Relaxed point defects in Se2In2S (R3m)

Each is one defect in a periodic cell, named by the atoms that it adds and removes. Nearby atoms may have rearranged, and its site needn't be the most stable one. Unless it was free, the lattice is the bulk crystal's, which may come from another functional.

One S vacancy (In20S9Se20, charge +2), loosely relaxed in r2SCAN+rVV10:
49
Lattice="9.9818 -3.4578 0 -3.9927 2.3052 -9.588 0 13.8311 0" pbc="T T T"
Se -0.107 2.293 -9.516
Se 4.244 2.329 -9.53
Se 2.057 5.713 -9.524
Se 6.001 5.655 -9.472
Se 0.01 9.131 -9.465
Se 4.044 9.143 -9.473
Se -1.954 12.59 -9.542
Se -3.927 16.035 -9.518
Se -1.942 5.662 -9.442
In 0.107 4.574 -8.26
In 2.032 8.021 -8.255
In 6.038 7.971 -8.3
In 0.016 11.461 -8.26
In 4.086 11.465 -8.253
In 6.067 0.998 -8.221
In 3.986 4.574 -8.208
In -1.976 7.986 -8.242
In -1.972 14.828 -8.242
S 5.955 8.069 -5.871
S 5.952 1.167 -5.803
S 0.07 4.729 -5.843
S 3.935 4.667 -5.791
S -2.043 8.121 -5.819
S 1.96 8.139 -5.831
S -0.063 11.626 -5.848
S 3.981 11.643 -5.836
S -2.054 15.037 -5.83
In 8.1 0.162 -4.426
In 5.921 10.281 -4.426
In 5.981 3.54 -4.274
In 7.918 6.917 -4.294
In -0.041 7.042 -4.275
In 3.942 6.995 -4.269
In 1.932 10.422 -4.346
In 4.089 -0.005 -4.207
In -0.215 13.774 -4.233
In 2.024 3.728 -4.137
Se 0.052 2.318 -3.114
Se 1.963 12.79 -3.067
Se 6.109 -1.18 -2.994
Se 3.954 2.318 -2.992
Se 3.933 9.323 -2.955
Se 7.965 2.346 -2.935
Se 5.917 5.816 -2.901
Se 7.86 9.214 -2.888
Se -0.043 9.324 -2.914
Se 1.94 5.936 -2.813
In 6.066 -1.269 -0.357
Se 6.044 10.014 -0.059

One S vacancy (In20S9Se20, charge -2), relaxed in r2SCAN+rVV10:
49
Lattice="9.9818 -3.4578 0 -3.9927 2.3052 -9.588 0 13.8311 0" pbc="T T T"
Se -1.918 5.605 -9.557
Se 0.058 9.018 -9.58
Se -1.965 12.552 -9.577
Se 2.021 5.618 -9.483
Se 6.005 5.572 -9.481
Se 2.044 12.815 -9.216
Se 0.326 2.032 -9.14
Se 3.745 2.037 -9.13
In 5.976 1.037 -8.384
In 0.076 11.365 -8.424
In 4.046 11.383 -8.433
In -1.928 14.922 -8.395
In -1.935 7.895 -8.289
In 2.058 7.932 -8.276
In 6.037 7.935 -8.334
In 0.031 4.413 -8.245
In 3.999 4.413 -8.238
In 2.021 0.719 -6.919
S -2.295 1.382 -6.024
S 6.268 1.39 -5.996
S -0.056 11.317 -6.02
S 4.01 11.311 -6.019
S 1.959 8.114 -5.868
S 5.962 8.114 -5.93
S -2.045 8.157 -5.882
S 0.062 4.718 -5.823
S 3.921 4.733 -5.824
In 3.973 0.13 -4.772
In 0.01 14.012 -4.812
In 7.965 0.12 -4.354
In 3.985 7.045 -4.358
In 7.962 7.04 -4.385
In 1.983 10.513 -4.374
In 5.967 10.515 -4.364
In 5.952 3.549 -4.342
In -0.068 7.036 -4.328
In 1.967 3.719 -4.051
Se 8.059 9.404 -3.171
Se 1.974 12.858 -3.2
Se 5.851 -0.959 -3.12
Se 3.964 2.344 -3.052
Se -0.04 2.368 -3.046
Se 5.978 5.87 -2.991
Se -0.02 9.34 -2.992
Se 3.988 9.328 -2.975
Se 7.956 2.41 -2.935
Se 1.967 6.015 -2.86
Se 0.045 13.718 -0.08
Se 8.015 6.728 -0.024

One S vacancy (In20S9Se20, charge +1, atomic moments summing to 0.7 μB), relaxed in r2SCAN+rVV10:
49
Lattice="9.9818 -3.4578 0 -3.9927 2.3052 -9.588 0 13.8311 0" pbc="T T T"
Se -0.142 2.33 -9.503
Se 4.265 2.376 -9.532
Se -1.948 5.674 -9.458
Se 2.063 5.709 -9.502
Se 6.018 5.679 -9.46
Se 4.063 9.089 -9.489
Se -1.943 12.597 -9.533
Se 6.006 12.579 -9.501
Se -0.008 9.105 -9.448
In 0.083 4.581 -8.259
In 2.035 8.022 -8.261
In 6.059 7.978 -8.283
In 4.055 11.41 -8.259
In -1.981 14.86 -8.267
In 6.047 1.029 -8.25
In 4.008 4.577 -8.203
In -1.993 7.965 -8.239
In 0.005 11.435 -8.245
S 5.962 8.087 -5.854
S -2.033 15.011 -5.85
S 5.953 1.195 -5.833
S 0.076 4.743 -5.834
S 3.938 4.687 -5.783
S -2.038 8.136 -5.815
S 1.962 8.142 -5.834
S -0.078 11.608 -5.833
S 3.977 11.62 -5.844
In 8.091 0.15 -4.445
In 5.926 10.317 -4.418
In 1.942 10.426 -4.353
In 5.993 3.535 -4.283
In 7.92 6.926 -4.278
In -0.043 7.041 -4.277
In 3.954 7.001 -4.27
In 4.09 0.006 -4.232
In -0.208 13.773 -4.234
In 2.026 3.733 -4.138
Se 0.058 2.32 -3.114
Se 1.968 12.79 -3.067
Se 6.113 -1.15 -3.024
Se 3.961 2.331 -2.994
Se 3.937 9.323 -2.956
Se 7.973 2.344 -2.938
Se 5.921 5.811 -2.896
Se 7.862 9.226 -2.88
Se -0.032 9.323 -2.915
Se 1.947 5.947 -2.819
In 6.063 -1.318 -0.332
Se 6.02 9.897 -0.04

One S vacancy (In20S9Se20, charge -1, atomic moments summing to 0.6 μB), relaxed in r2SCAN+rVV10:
49
Lattice="9.9818 -3.4578 0 -3.9927 2.3052 -9.588 0 13.8311 0" pbc="T T T"
Se -1.928 5.611 -9.554
Se 0.051 9.05 -9.575
Se 2.015 5.624 -9.5
Se 5.994 5.588 -9.492
Se 2.043 12.805 -9.284
Se 0.315 2.023 -9.13
Se 3.744 2.039 -9.12
In 5.985 1.046 -8.379
In 0.071 11.401 -8.43
In 4.033 11.407 -8.436
In -1.941 14.894 -8.385
In 0.033 4.424 -8.26
In 3.992 4.432 -8.25
In -1.943 7.917 -8.309
In 2.051 7.942 -8.3
In 6.036 7.941 -8.33
In 2.007 0.79 -7.04
S 6.146 1.29 -5.959
S -0.064 11.438 -6.008
S 4.032 11.46 -6.005
S -2.159 15.11 -5.976
S -2.049 8.148 -5.896
S 1.965 8.14 -5.888
S 5.962 8.139 -5.922
S 0.027 4.736 -5.839
S 3.922 4.74 -5.832
In -0.017 13.93 -4.67
In 4.015 0.075 -4.632
In 7.977 0.106 -4.354
In 3.983 7.048 -4.355
In 7.946 7.022 -4.383
In 1.985 10.484 -4.412
In 5.983 10.494 -4.358
In 5.958 3.542 -4.346
In -0.068 7.044 -4.334
In 1.976 3.732 -4.126
Se 1.986 12.834 -3.188
Se 5.914 -1.008 -3.06
Se 0.003 2.347 -3.087
Se 3.946 2.329 -3.077
Se 8.037 9.356 -3.097
Se 7.955 2.395 -2.95
Se 5.965 5.852 -2.995
Se 3.982 9.342 -2.994
Se -0.02 9.351 -3.01
Se 1.961 5.998 -2.884
Se 0.061 13.724 -0.053
Se 8.022 6.75 -0.009
Se 2.015 10.247 -0.007

One Se vacancy (In20S10Se19, charge +2), relaxed in r2SCAN+rVV10:
49
Lattice="9.9818 -3.4578 0 -3.9927 2.3052 -9.588 0 13.8311 0" pbc="T T T"
Se 0.006 2.222 -9.551
Se 4.048 2.23 -9.496
Se -1.983 5.704 -9.502
Se 2.095 5.72 -9.538
Se -3.949 9.087 -9.529
Se 0.041 9.145 -9.474
Se 4.011 9.184 -9.496
Se -1.903 12.625 -9.507
Se 2.04 12.578 -9.486
Se -3.948 16.058 -9.548
In 2.024 1.087 -8.355
In 0.071 4.555 -8.406
In 6.039 7.98 -8.42
In 6.036 1.047 -8.275
In 4.066 11.484 -8.26
In -1.978 14.924 -8.274
In 4.035 4.543 -8.241
In -1.95 8.005 -8.238
In 2.043 8.003 -8.242
In 0.047 11.44 -8.225
S 0.125 4.77 -5.974
S 5.976 7.945 -5.976
S 1.805 1.299 -5.939
S 5.959 1.097 -5.822
S 3.981 4.637 -5.816
S -2.013 8.103 -5.811
S 1.989 8.148 -5.818
S -0.022 11.578 -5.803
S 4.047 11.644 -5.812
S -2.108 15.055 -5.827
In -1.752 3.666 -4.662
In 3.697 0.201 -4.636
In 5.958 10.105 -4.648
In 2.013 3.547 -4.251
In 5.973 3.525 -4.272
In 3.944 6.944 -4.279
In 7.978 6.932 -4.27
In -0.024 7.014 -4.279
In 1.962 10.408 -4.275
In -0.055 13.85 -4.265
Se 3.989 2.243 -2.966
Se 7.948 2.248 -2.994
Se -0.104 2.381 -3.017
Se 4.045 9.328 -2.983
Se 7.878 9.319 -2.97
Se 2.049 12.755 -2.983
Se 1.953 5.824 -2.902
Se 5.956 5.817 -2.914
Se -0.022 9.278 -2.87

One Se vacancy (In20S10Se19, charge -2), relaxed in r2SCAN+rVV10:
49
Lattice="9.9818 -3.4578 0 -3.9927 2.3052 -9.588 0 13.8311 0" pbc="T T T"
Se -1.797 12.397 -9.576
Se 3.842 2.296 -9.509
Se 5.98 5.613 -9.492
Se 1.925 5.656 -9.455
Se 0.032 9.032 -9.513
Se -0.27 2.123 -9.433
Se -2.183 5.549 -9.395
Se 4.107 9.242 -9.445
Se 2.279 12.513 -9.431
In 1.863 1.032 -8.364
In 6.095 7.967 -8.359
In 5.675 0.737 -8.302
In -0.108 4.453 -8.275
In -1.997 7.892 -8.278
In 2.125 8.017 -8.322
In 0.222 11.361 -8.325
In 4.75 11.815 -8.334
In -2.434 14.714 -8.349
In 3.956 4.521 -8.249
S -1.962 1.244 -5.872
S 1.966 1.261 -5.929
S -0.033 4.687 -5.851
S -2.027 8.146 -5.866
S 1.977 8.141 -5.891
S 6.019 8.134 -5.924
S 0.027 11.578 -5.914
S 4.087 11.626 -5.922
S 5.95 1.315 -5.84
S 3.944 4.717 -5.84
In 4.029 0.069 -4.403
In 3.991 7.011 -4.357
In 7.982 7.004 -4.364
In 2.018 10.464 -4.381
In 6.033 10.517 -4.385
In 0.009 13.943 -4.383
In 7.936 0.077 -4.331
In 1.958 3.523 -4.299
In 5.949 3.495 -4.277
In -0.03 6.991 -4.329
Se 1.983 5.848 -2.965
Se 5.985 5.836 -2.98
Se 0.009 9.306 -3.002
Se 4.025 9.31 -3.01
Se 8.018 9.299 -2.989
Se 1.994 12.763 -3.027
Se 5.973 -1.07 -2.929
Se -0.032 2.37 -2.937
Se 3.933 2.352 -2.93
Se 7.98 2.378 -2.927

One Se vacancy (In20S10Se19, charge +1, atomic moments summing to 0.6 μB), loosely relaxed in r2SCAN+rVV10:
49
Lattice="9.9818 -3.4578 0 -3.9927 2.3052 -9.588 0 13.8311 0" pbc="T T T"
Se 4.042 2.227 -9.505
Se -1.964 5.702 -9.502
Se 2.098 5.719 -9.528
Se -3.948 9.103 -9.508
Se 0.04 9.145 -9.476
Se 4.024 9.156 -9.512
Se -1.93 12.597 -9.523
Se 2.013 12.607 -9.534
Se -3.94 16.05 -9.54
In 2.018 1.091 -8.353
In 0.078 4.545 -8.388
In 6.036 7.991 -8.354
In 6.038 1.042 -8.285
In 4.035 11.481 -8.296
In -1.912 14.927 -8.308
In 4.039 4.531 -8.242
In -1.948 7.999 -8.24
In 2.048 8.009 -8.246
In 0.043 11.457 -8.246
S 0.103 4.756 -5.956
S 1.795 1.303 -5.935
S 5.971 8.009 -5.911
S 4.021 11.65 -5.858
S -2.119 15.076 -5.863
S 5.949 1.108 -5.844
S 3.987 4.636 -5.819
S -2.01 8.101 -5.817
S 1.992 8.155 -5.825
S -0.033 11.586 -5.821
In 3.706 0.171 -4.627
In -1.789 3.625 -4.63
In 5.958 10.21 -4.52
In 5.983 3.501 -4.276
In 3.957 6.94 -4.284
In 7.976 6.933 -4.272
In -0.013 7.003 -4.289
In 1.98 10.424 -4.291
In -0.089 13.864 -4.283
In 2.01 3.541 -4.246
Se 3.993 2.245 -2.972
Se 7.966 2.252 -2.987
Se -0.086 2.375 -2.993
Se 2.007 12.754 -2.981
Se 1.967 5.824 -2.904
Se 5.96 5.793 -2.914
Se -0.011 9.271 -2.902
Se 3.994 9.274 -2.949
Se 7.928 9.269 -2.927
Se 4.049 -0.05 -0.028

One Se vacancy (In20S10Se19, charge -3, atomic moments summing to 0.6 μB), loosely relaxed in r2SCAN+rVV10:
49
Lattice="9.9818 -3.4578 0 -3.9927 2.3052 -9.588 0 13.8311 0" pbc="T T T"
Se -1.89 12.446 -9.556
Se 0.042 9.068 -9.48
Se 4.024 9.069 -9.518
Se 2.099 12.534 -9.472
Se -0.112 2.134 -9.44
Se 3.995 2.205 -9.449
Se -2.06 5.623 -9.412
Se 1.96 5.6 -9.445
Se 6.011 5.609 -9.448
In 4.593 11.699 -8.481
In -2.484 14.945 -8.442
In 5.91 0.552 -8.337
In 1.963 1.029 -8.34
In -0.074 4.431 -8.269
In 3.995 4.458 -8.255
In -1.961 7.907 -8.253
In 2.078 7.948 -8.301
In 6.049 7.991 -8.344
In 0.101 11.416 -8.308
S 1.968 1.25 -5.898
S 1.975 8.143 -5.878
S 6.003 8.139 -5.905
S 0.006 11.586 -5.887
S 4.025 11.613 -5.927
S -1.961 15.067 -5.873
S 5.977 1.328 -5.845
S -0.033 4.681 -5.841
S 3.95 4.709 -5.845
S -2.01 8.147 -5.843
In 4.031 0.076 -4.431
In 3.987 7.02 -4.355
In 2.03 10.51 -4.383
In 6 10.556 -4.419
In -0.038 13.97 -4.352
In 7.917 0.071 -4.349
In 1.968 3.536 -4.303
In 5.956 3.477 -4.278
In -0.024 7.015 -4.316
In 7.989 7.024 -4.342
Se 5.981 5.832 -2.99
Se 1.987 5.855 -2.962
Se 0.019 9.324 -2.988
Se 4.019 9.318 -3.013
Se 7.967 9.311 -2.967
Se 1.977 12.804 -3.013
Se 5.955 -1.058 -2.92
Se 3.93 2.349 -2.937
Se -0.032 2.403 -2.926
Se 7.999 2.375 -2.926

One In vacancy (In19S10Se20, charge -3), relaxed in r2SCAN+rVV10:
49
Lattice="9.9818 -3.4578 0 -3.9927 2.3052 -9.588 0 13.8311 0" pbc="T T T"
Se 2.058 12.68 -9.574
Se -1.947 5.657 -9.476
Se 2.036 5.669 -9.461
Se 6.016 5.661 -9.474
Se 4.055 9.146 -9.479
Se 0.038 9.155 -9.49
Se -1.95 12.6 -9.481
Se -3.935 16.056 -9.48
Se 0.243 2.086 -9.361
Se 3.793 2.091 -9.304
In 5.906 1.137 -8.337
In 0.046 4.366 -8.31
In 4.016 4.378 -8.294
In -1.939 7.966 -8.292
In 2.046 7.985 -8.301
In 6.052 7.984 -8.278
In 0.179 11.559 -8.342
In 3.942 11.56 -8.337
In -1.844 14.982 -8.321
S 1.973 1.218 -5.864
S 5.991 1.238 -5.886
S -0.044 4.676 -5.886
S 3.989 4.692 -5.875
S -2.021 8.136 -5.877
S 1.961 8.13 -5.886
S 5.953 8.126 -5.867
S -0.021 11.578 -5.91
S 3.962 11.574 -5.901
S -2.05 15.062 -5.884
In 3.856 0.129 -4.399
In 1.951 3.359 -4.379
In 7.983 6.998 -4.351
In 1.979 10.469 -4.355
In 0.088 13.975 -4.4
In 7.931 0.051 -4.335
In 5.942 3.493 -4.338
In -0.019 6.932 -4.349
In 3.956 6.94 -4.338
In 5.973 10.464 -4.33
Se 5.887 -1.062 -3.011
Se 7.96 2.365 -2.965
Se 1.971 5.743 -3.008
Se 5.991 5.82 -2.984
Se -0.008 9.254 -2.999
Se 3.963 9.255 -2.997
Se 8.015 9.306 -3.033
Se -0.089 2.38 -2.911
Se 3.99 2.373 -2.906
Se 1.962 12.702 -2.922

One In vacancy (In19S10Se20, charge -2, atomic moments summing to 0.6 μB), relaxed in r2SCAN+rVV10:
49
Lattice="9.9818 -3.4578 0 -3.9927 2.3052 -9.588 0 13.8311 0" pbc="T T T"
Se 3.892 2.143 -9.536
Se -1.951 5.643 -9.49
Se 2.02 5.678 -9.491
Se 6.024 5.661 -9.488
Se 4.076 9.129 -9.499
Se 0.053 9.167 -9.496
Se -1.906 12.607 -9.473
Se 2.11 12.71 -9.525
Se -3.857 16.028 -9.472
Se 0.427 2.045 -9.135
In 5.895 1.107 -8.357
In 0.04 4.422 -8.295
In 4.001 4.387 -8.337
In -1.929 7.972 -8.307
In 2.058 7.988 -8.309
In 6.079 7.982 -8.285
In 3.997 11.517 -8.345
In 0.214 11.552 -8.322
In -1.79 14.953 -8.262
S 5.928 1.236 -5.918
S -0.089 4.69 -5.867
S 3.954 4.666 -5.913
S -2.03 8.132 -5.89
S 1.963 8.124 -5.893
S 5.96 8.133 -5.874
S -0.013 11.581 -5.887
S 3.956 11.57 -5.903
S 1.867 1.236 -5.821
S -2.06 15.059 -5.837
In 3.853 0.102 -4.427
In 1.924 3.424 -4.369
In 5.918 3.503 -4.364
In -0.039 6.949 -4.357
In 3.955 6.953 -4.362
In 7.975 6.989 -4.355
In 1.98 10.453 -4.35
In 7.893 0.061 -4.338
In 5.951 10.457 -4.316
In 0.025 13.938 -4.338
Se 5.866 -1.059 -3.004
Se 7.922 2.374 -2.98
Se 1.965 5.767 -3.012
Se 5.966 5.812 -3.003
Se 3.955 9.249 -2.98
Se -0.016 9.258 -2.994
Se 7.982 9.288 -2.991
Se -0.11 2.394 -2.903
Se 3.949 2.353 -2.946
Se 1.977 12.715 -2.924

One interstitial S atom (In20S11Se20, charge -2), relaxed in r2SCAN+rVV10:
51
Lattice="9.9818 -3.4578 0 -3.9927 2.3052 -9.588 0 13.8311 0" pbc="T T T"
Se 4.035 2.096 -9.586
Se 0.073 9.081 -9.581
Se -1.971 5.64 -9.524
Se 4.038 9.158 -9.542
Se 0.034 2.126 -9.448
Se -1.975 12.48 -9.424
Se 1.989 12.534 -9.438
Se -3.902 15.971 -9.431
In -1.94 7.994 -8.362
In 6.018 1.04 -8.277
In 0.066 4.496 -8.349
In 4.044 4.562 -8.323
In 4.022 11.412 -8.25
In 2.083 1.033 -8.227
In 2.148 7.879 -8.213
In 0.019 11.301 -8.196
In -1.936 14.757 -8.179
In 5.88 7.852 -8.149
S 3.982 6.682 -6.798
S 3.955 3.486 -6.137
S 1.306 8.665 -6.06
S -2.2 8.214 -5.957
S 6.07 1.047 -5.862
S 0.015 4.762 -5.947
S 6.502 8.597 -5.891
S 1.862 1.069 -5.813
S -1.934 1.346 -5.793
S 3.986 11.639 -5.84
S -0.004 11.74 -5.797
In -0.077 7.121 -4.497
In 2.017 3.548 -4.409
In 5.915 3.49 -4.43
In 3.954 0.098 -4.318
In 8.007 0.117 -4.335
In 4.041 7.104 -4.338
In 7.996 7.115 -4.337
In 1.921 10.532 -4.31
In 6.03 10.557 -4.269
In -0.053 13.933 -4.24
Se 1.991 5.93 -3.199
Se 7.978 2.458 -3.057
Se 5.954 5.833 -3.106
Se 0.034 2.47 -2.965
Se 3.96 9.338 -3.033
Se 5.973 -1.016 -2.909
Se 3.963 2.363 -2.923
Se -0.082 9.33 -2.945
Se 1.986 12.773 -2.884
Se 7.973 9.36 -2.818
Se 6 3.307 -0.067
Se 0.077 6.79 -0.069

One interstitial Se atom (In20S10Se21, charge -2), loosely relaxed in r2SCAN+rVV10:
51
Lattice="9.9818 -3.4578 0 -3.9927 2.3052 -9.588 0 13.8311 0" pbc="T T T"
Se 4.038 9.145 -9.561
Se -1.967 5.613 -9.522
Se 0.032 2.101 -9.429
Se -1.94 12.454 -9.437
Se 1.983 12.502 -9.421
Se -3.884 15.935 -9.424
In 4.047 4.501 -8.374
In -1.949 7.975 -8.381
In 6.028 1.004 -8.277
In 0.074 4.474 -8.344
In 4.029 11.391 -8.255
In 2.087 1.009 -8.219
In 2.139 7.877 -8.23
In 5.902 7.862 -8.169
In 0.029 11.243 -8.167
In -1.931 14.71 -8.15
Se 3.987 6.672 -6.694
S 3.94 3.437 -6.177
S 1.225 8.739 -6.125
S -2.227 8.225 -5.979
S 6.61 8.689 -5.956
S 6.074 1.048 -5.86
S 0.025 4.785 -5.946
S 1.852 1.073 -5.805
S -1.914 1.383 -5.78
S 3.987 11.651 -5.845
S 0.013 11.78 -5.785
In 5.909 3.492 -4.474
In -0.089 7.158 -4.519
In 2.005 3.554 -4.433
In 7.991 7.158 -4.35
In 3.943 0.112 -4.312
In 8.006 0.131 -4.315
In 1.925 10.549 -4.334
In 6.033 10.574 -4.296
In -0.051 13.956 -4.215
In 4.011 7.086 -4.131
Se 1.917 5.92 -3.151
Se 7.971 2.48 -3.077
Se 5.999 5.822 -3.082
Se -0.086 9.356 -2.967
Se 3.963 9.39 -3.01
Se 5.963 -1.004 -2.911
Se 3.962 2.393 -2.94
Se 0.04 2.491 -2.948
Se 1.988 12.777 -2.871
Se 7.962 9.38 -2.814
Se 6.003 3.285 -0.073
Se 0.066 6.779 -0.084
Se 8.035 -0.273 -0.023
Se 4.054 6.752 -0.03

One interstitial Se atom (In20S10Se21, charge -1, atomic moments summing to 0.7 μB), loosely relaxed in r2SCAN+rVV10:
51
Lattice="9.9818 -3.4578 0 -3.9927 2.3052 -9.588 0 13.8311 0" pbc="T T T"
Se 0.103 8.995 -9.574
Se 0.031 2.086 -9.474
Se -1.953 5.584 -9.539
Se 4.05 9.074 -9.503
Se -1.913 12.428 -9.445
Se 2.006 12.455 -9.437
Se -3.89 15.902 -9.449
In 4.058 4.367 -8.627
In -1.921 7.929 -8.358
In 2.049 0.954 -8.254
In 6.058 0.961 -8.301
In 0.068 4.432 -8.331
In 5.983 7.831 -8.2
In 0.058 11.203 -8.176
In 4.047 11.353 -8.239
In -1.925 14.704 -8.185
In 2.187 7.789 -8.149
Se 4.092 6.532 -6.598
S 3.896 3.832 -6.195
S 1.311 8.699 -6.066
S -2.214 8.243 -5.96
S 5.991 1.157 -5.891
S -0.015 4.795 -5.937
S 6.441 8.63 -5.905
S 1.899 1.178 -5.847
S -1.94 1.386 -5.813
S 3.976 11.67 -5.838
S -0.004 11.791 -5.806
In -0.092 7.183 -4.477
In 7.968 0.159 -4.357
In 5.938 3.529 -4.44
In 1.925 3.576 -4.396
In 3.927 0.132 -4.326
In 7.983 7.177 -4.342
In 1.93 10.568 -4.306
In 6.024 10.6 -4.278
In -0.056 13.979 -4.251
In 4.023 7.12 -4.042
Se 7.97 2.473 -3.053
Se 1.909 5.935 -3.12
Se -0.015 2.487 -2.953
Se 3.945 2.45 -2.997
Se 6.019 5.833 -3.031
Se 3.964 9.435 -2.954
Se 5.954 -0.959 -2.933
Se -0.088 9.39 -2.949
Se 1.971 12.823 -2.889
Se 7.961 9.402 -2.826
Se 8.032 -0.37 -0.063
Se 5.982 3.274 -0.074
Se 0.115 6.747 -0.11

One interstitial In atom (In21S10Se20, charge +3), loosely relaxed in r2SCAN+rVV10:
51
Lattice="9.9818 -3.4578 0 -3.9927 2.3052 -9.588 0 13.8311 0" pbc="T T T"
Se 4.057 2.225 -9.582
Se -1.93 5.655 -9.559
Se -1.945 12.606 -9.566
Se 0.028 2.241 -9.542
Se 2.018 5.702 -9.503
Se 6.011 12.538 -9.513
Se 0.074 9.153 -9.371
Se 3.987 9.156 -9.404
Se 2.056 12.551 -9.366
In 6.038 1.054 -8.348
In 2.048 1.199 -8.316
In 4.044 4.54 -8.344
In -2.065 7.931 -8.335
In 6.106 7.941 -8.314
In -1.935 14.904 -8.287
In 0.037 4.533 -8.244
In 2.052 7.918 -8.156
In -0.024 11.492 -8.22
In 4.106 11.451 -8.134
S 5.978 1.079 -5.916
S 2.078 1.255 -5.896
S 4.015 4.649 -5.907
S -2.044 8.103 -5.914
S 5.917 8.14 -5.901
S -1.979 15.029 -5.855
S -0.008 4.667 -5.826
S 1.928 8.179 -5.768
S -0.125 11.692 -5.825
S 3.891 11.566 -5.742
In 5.962 3.306 -4.563
In 3.906 6.917 -4.453
In 7.938 6.913 -4.468
In 0.138 14.043 -4.479
In 1.788 10.525 -4.387
In 5.978 10.492 -4.408
In 7.982 0.06 -4.287
In 1.979 3.532 -4.293
In -0.029 6.931 -4.251
In 3.995 0.037 -4.201
Se 4.015 2.392 -2.976
Se 7.899 2.384 -2.969
Se 5.95 5.799 -3
Se 4.005 9.236 -2.963
Se 7.934 9.22 -2.988
Se -0.075 9.289 -2.976
Se 6.001 -1.143 -2.915
Se -0.017 2.335 -2.938
Se 2.012 5.82 -2.928
Se 1.911 12.743 -2.935
In 5.976 8.077 -1.71
Se 0.029 6.846 -0.029

One interstitial In atom (In21S10Se20, charge +1), relaxed in r2SCAN+rVV10:
51
Lattice="9.9818 -3.4578 0 -3.9927 2.3052 -9.588 0 13.8311 0" pbc="T T T"
Se -1.968 5.625 -9.55
Se -3.957 9.118 -9.565
Se 0.057 2.241 -9.508
Se 4.021 2.208 -9.533
Se 2.008 5.671 -9.546
Se -1.91 12.58 -9.545
Se -3.963 16.011 -9.538
Se -0.008 9.067 -9.438
Se 4.071 9.106 -9.402
Se 2.054 12.656 -9.347
In 6.01 1.041 -8.32
In 0.026 4.537 -8.256
In 4.015 4.53 -8.338
In -2.043 7.901 -8.289
In 2.038 7.922 -8.25
In 6.123 7.928 -8.287
In 0.031 11.411 -8.258
In -1.935 14.898 -8.314
In 2.035 1.171 -8.185
In 4.085 11.448 -8.209
S 5.946 1.168 -5.893
S 3.961 4.658 -5.92
S -2.01 8.107 -5.88
S 1.939 8.14 -5.857
S 5.981 8.126 -5.883
S -0.042 11.637 -5.863
S -2.004 15.081 -5.896
S 2.003 1.311 -5.774
S -0.025 4.681 -5.841
S 3.939 11.622 -5.819
In 5.946 3.404 -4.463
In 3.916 6.935 -4.477
In 7.974 6.933 -4.438
In 1.874 10.483 -4.364
In 5.975 10.491 -4.439
In 0.066 13.993 -4.376
In 7.969 0.066 -4.317
In -0.045 6.946 -4.3
In 3.979 0.059 -4.222
In 1.965 3.523 -4.232
Se 5.921 5.748 -3.076
Se 3.947 9.269 -3.064
Se 8.013 9.291 -3.074
Se 5.99 -1.135 -2.951
Se 7.914 2.364 -2.968
Se 1.992 5.843 -2.961
Se -0.063 9.272 -2.973
Se -0.053 2.374 -2.901
Se 4.003 2.372 -2.92
Se 1.954 12.729 -2.933
In 6.004 8.106 -1.604

One interstitial In atom (In21S10Se20, charge +2, atomic moments summing to 0.7 μB), relaxed in r2SCAN+rVV10:
51
Lattice="9.9818 -3.4578 0 -3.9927 2.3052 -9.588 0 13.8311 0" pbc="T T T"
Se 4.038 2.217 -9.556
Se -1.947 5.641 -9.551
Se -1.929 12.595 -9.56
Se 0.045 2.242 -9.523
Se 2.012 5.686 -9.517
Se -3.965 16.004 -9.525
Se 0.023 9.108 -9.407
Se 4.031 9.13 -9.409
Se 2.055 12.613 -9.366
In 6.025 1.049 -8.334
In 4.03 4.533 -8.337
In -2.059 7.918 -8.307
In 6.112 7.936 -8.305
In -1.933 14.899 -8.302
In 2.043 1.183 -8.244
In 0.03 4.533 -8.243
In 2.041 7.927 -8.207
In 0.003 11.454 -8.246
In 4.092 11.451 -8.177
S 5.963 1.125 -5.903
S 3.988 4.651 -5.909
S -2.033 8.097 -5.89
S 5.949 8.132 -5.896
S -1.985 15.052 -5.875
S 2.033 1.283 -5.827
S -0.017 4.675 -5.825
S 1.934 8.161 -5.814
S 3.913 11.594 -5.784
S -0.075 11.663 -5.849
In 5.954 3.36 -4.514
In 3.913 6.927 -4.466
In 7.961 6.924 -4.461
In 1.844 10.498 -4.375
In 5.977 10.493 -4.432
In 0.089 14.006 -4.421
In 7.976 0.064 -4.295
In 1.97 3.523 -4.257
In -0.035 6.939 -4.266
In 3.983 0.055 -4.211
Se 7.906 2.376 -2.964
Se 5.942 5.779 -3.046
Se -0.066 9.285 -2.976
Se 3.983 9.253 -3.02
Se 7.971 9.255 -3.041
Se 5.992 -1.14 -2.937
Se -0.037 2.35 -2.916
Se 4.013 2.386 -2.944
Se 2.005 5.83 -2.941
Se 1.933 12.732 -2.934
In 5.989 8.085 -1.662
Se 0.03 6.828 -0.002

S in place of one In atom (In19S11Se20, charge +1), loosely relaxed in r2SCAN+rVV10:
50
Lattice="9.9818 -3.4578 0 -3.9927 2.3052 -9.588 0 13.8311 0" pbc="T T T"
Se 2.051 5.701 -9.555
Se -1.937 12.558 -9.577
Se 0.03 2.23 -9.543
Se 4.017 2.224 -9.484
Se -1.964 5.661 -9.506
Se -3.942 9.119 -9.527
Se 0.05 9.115 -9.521
Se 4.056 9.162 -9.504
Se 2.051 12.602 -9.492
Se -3.942 16.08 -9.512
In 2.006 1.09 -8.285
In 0.072 4.539 -8.299
In 4.028 4.546 -8.3
In -1.946 7.973 -8.282
In 2.064 7.992 -8.292
In 6.055 7.977 -8.308
In 0.044 11.428 -8.303
In 4.064 11.471 -8.264
In -1.953 14.857 -8.327
In 6.024 1.084 -8.242
S 1.877 1.258 -5.866
S 5.824 1.278 -5.854
S 0.048 4.718 -5.897
S 3.957 4.746 -5.889
S -2.032 8.069 -5.854
S 5.984 8.067 -5.883
S 2.028 8.165 -5.873
S -0.003 11.514 -5.879
S -2.012 14.94 -5.921
S 4.003 11.626 -5.84
In 0.047 6.949 -4.474
In 6.047 10.38 -4.474
In -0.087 13.831 -4.462
In 3.919 0.136 -4.435
In 5.858 3.486 -4.431
In 1.948 3.614 -4.434
In 7.972 6.936 -4.313
In 3.995 6.993 -4.287
In 1.979 10.425 -4.3
S 7.93 0.051 -3.959
Se 7.942 2.117 -2.951
Se 3.847 2.384 -2.975
Se 5.995 5.721 -2.965
Se 1.967 5.836 -2.959
Se -0.032 9.182 -2.978
Se 4.056 9.349 -2.967
Se 7.98 9.262 -2.972
Se 1.973 12.792 -3
Se 6.152 -0.993 -2.95
Se -0.263 2.471 -2.943
